Relaxed structures from a DFT study of a free-standing (001) film of 4 cation layers cut from antipolar orthorhombic (Pbca) Hf0.5Zr0.5O2; indexed on a 10.0 × 5.2 × 5.1 Å cell, Hf and Zr in alternate planes, bare

They can include metastable forms, forms that only their symmetry keeps from distorting, and reference structures, such as a clean host or a free molecule. Many lattices were held, and may come from another functional. Learned potentials proposed many of the starting structures, and made any amorphous part.

A film (8 Hf, 32 O and 8 Zr atoms), relaxed in r2SCAN+rVV10:
48
Lattice="5.238 0 0 0 10.0239 0 0 0 23.9" pbc="T T F"
O 4.216 0.008 7.009
O 1.537 5.032 7.013
O 1.826 1.916 7.664
O 4.455 3.079 7.75
Zr 2.589 3.672 8.139
Hf 0.001 1.321 8.184
Zr 3.035 9.003 8.208
Hf 0.418 6.053 8.271
O 4.608 7.851 8.715
O 1.983 7.186 8.784
O 3.949 5.25 9.288
O 1.334 9.82 9.268
O 3.868 0.261 9.522
O 1.259 4.759 9.539
O 0.559 2.065 10.184
O 3.153 2.92 10.2
Zr 5.144 8.831 10.646
Hf 2.349 1.139 10.724
Zr 4.952 3.834 10.703
Hf 2.522 6.171 10.651
O 0.7 7.057 11.248
O 3.319 7.945 11.234
O 3.888 5.261 11.923
O 1.258 9.775 11.908
O 3.977 0.249 11.977
O 1.369 4.763 11.992
O 1.927 2.045 12.652
O 4.546 2.933 12.666
Hf 0.105 1.16 13.249
Hf 0.278 6.151 13.176
Zr 2.914 8.846 13.197
Zr 2.721 3.819 13.254
O 2.068 7.077 13.716
O 4.711 7.932 13.7
O 3.996 5.272 14.377
O 1.368 9.77 14.361
O 3.916 0.237 14.612
O 1.292 4.808 14.632
O 0.644 2.174 15.117
O 3.257 2.839 15.183
Hf 2.21 1.04 15.63
Zr 4.829 3.99 15.692
Hf 2.626 6.333 15.716
Zr 0.038 8.684 15.761
O 0.801 6.929 16.237
O 3.41 8.091 16.15
O 1.09 0.02 16.887
O 3.648 5.019 16.891
